Relaxed structures: Fm-3m Na2S(110) on P-4m2 CdZnTe2(100) [zincblende (110)]

1 cell of Na2S(110) on 1 of CdZnTe2(100), with [1-10] along [010]; the film is strained by −1.5% and −3.2% in the plane and +1.6% along its normal. The learned potential PET-MAD placed the film on the substrate, for up to three pairs of terminations. DFT then relaxed up to 6 Å on each side of the interface, with the rest of the substrate held and the rest of the film rigid, and the same atoms of each slab alone.

The interface (5 Cd, 16 Na, 8 S, 10 Te and 5 Zn atoms), relaxed in r2SCAN+rVV10:
44
Lattice="4.4305 0 0 0 6.3806 0 0 0 51.84" pbc="T T F"
Te 4.429 1.645 6.534
Zn 2.212 2.778 7.323
Cd 0.002 0.088 8.878
Te 2.215 4.718 9.047
Te 0 1.727 11.202
Zn 2.215 3.19 11.202
Cd 0 0 13.418
Te 2.215 4.653 13.418
Te 0 1.727 15.633
Zn 2.215 3.19 15.633
Cd 0 0 17.848
Te 2.215 4.653 17.848
Te 0 1.727 20.063
Zn 2.215 3.19 20.063
Te 2.208 4.689 22.229
Cd 4.423 0.035 22.317
Zn 2.19 3.214 24.407
Te 4.405 1.759 24.533
Te 2.18 4.672 26.581
Cd 4.394 0.027 26.756
Na 2.161 2.641 28.869
S 4.375 1.003 29.154
Na 2.159 5.837 29.304
Na 4.367 2.543 31.412
S 2.154 4.137 31.415
Na 4.374 5.743 31.471
S 4.37 0.962 33.731
Na 2.155 2.583 33.731
Na 2.154 5.723 33.731
Na 4.369 2.533 36.057
S 2.155 4.153 36.056
Na 4.37 5.773 36.056
S 4.37 0.962 38.382
Na 2.155 2.583 38.382
Na 2.154 5.723 38.382
Na 4.369 2.533 40.707
S 2.155 4.153 40.707
Na 4.37 5.773 40.707
Na 2.155 2.593 43.005
Na 2.156 5.714 43.006
S 4.37 0.964 43.081
Na 4.374 2.652 45.306
S 2.16 4.153 45.276
Na 4.374 5.651 45.303

The strained slab of Fm-3m Na2S(110) alone (16 Na and 8 S atoms), relaxed in r2SCAN+rVV10:
24
Lattice="4.4305 0 0 0 6.3806 0 0 0 30.24" pbc="T T F"
Na 2.159 2.46 7.038
Na 2.159 5.841 7.032
S 4.376 0.962 7.064
Na 4.372 2.524 9.333
S 2.156 4.154 9.26
Na 4.371 5.782 9.335
S 4.37 0.962 11.632
Na 2.155 2.583 11.632
Na 2.154 5.723 11.633
Na 4.369 2.533 13.958
S 2.155 4.153 13.958
Na 4.37 5.773 13.958
S 4.37 0.962 16.283
Na 2.155 2.583 16.283
Na 2.154 5.723 16.283
Na 4.369 2.533 18.608
S 2.155 4.153 18.608
Na 4.37 5.773 18.608
Na 2.155 2.593 20.906
Na 2.156 5.714 20.907
S 4.37 0.964 20.982
Na 4.374 2.652 23.207
S 2.16 4.153 23.178
Na 4.374 5.651 23.204

The interface (5 Cd, 16 Na, 8 S, 10 Te and 5 Zn atoms), relaxed in r2SCAN+rVV10:
44
Lattice="4.4305 0 0 0 6.3806 0 0 0 51.84" pbc="T T F"
Te 2.211 4.465 6.667
Cd 4.427 5.92 7.386
Te 4.428 1.747 9.032
Zn 2.213 3.23 8.973
Cd 0 0 11.236
Te 2.215 4.653 11.236
Te 0 1.727 13.451
Zn 2.215 3.19 13.451
Cd 0 0 15.666
Te 2.215 4.653 15.666
Te 0 1.727 17.882
Zn 2.215 3.19 17.882
Cd 0 0 20.097
Te 2.215 4.653 20.097
Te 0.006 1.748 22.279
Zn 2.221 3.204 22.333
Cd 0.015 6.335 24.403
Te 2.229 4.644 24.566
Te 0.015 1.679 26.619
Zn 2.231 3.165 26.822
Na 0.016 5.84 28.651
S 2.231 4.196 28.977
Na 0.016 2.705 29.307
S 0.017 0.924 31.35
Na 2.232 5.707 31.268
Na 2.232 2.522 31.382
Na 0.018 2.51 33.656
S 2.233 4.13 33.656
Na 0.018 5.75 33.656
S 0.018 0.939 35.981
Na 2.233 2.559 35.981
Na 2.233 5.7 35.981
Na 0.018 2.51 38.307
S 2.233 4.13 38.306
Na 0.018 5.75 38.306
S 0.018 0.939 40.632
Na 2.233 2.559 40.632
Na 2.233 5.7 40.632
Na 0.019 2.501 42.931
Na 0.018 5.76 42.93
S 2.234 4.131 43.005
S 0.024 0.94 45.201
Na 2.237 2.437 45.228
Na 2.237 5.819 45.231
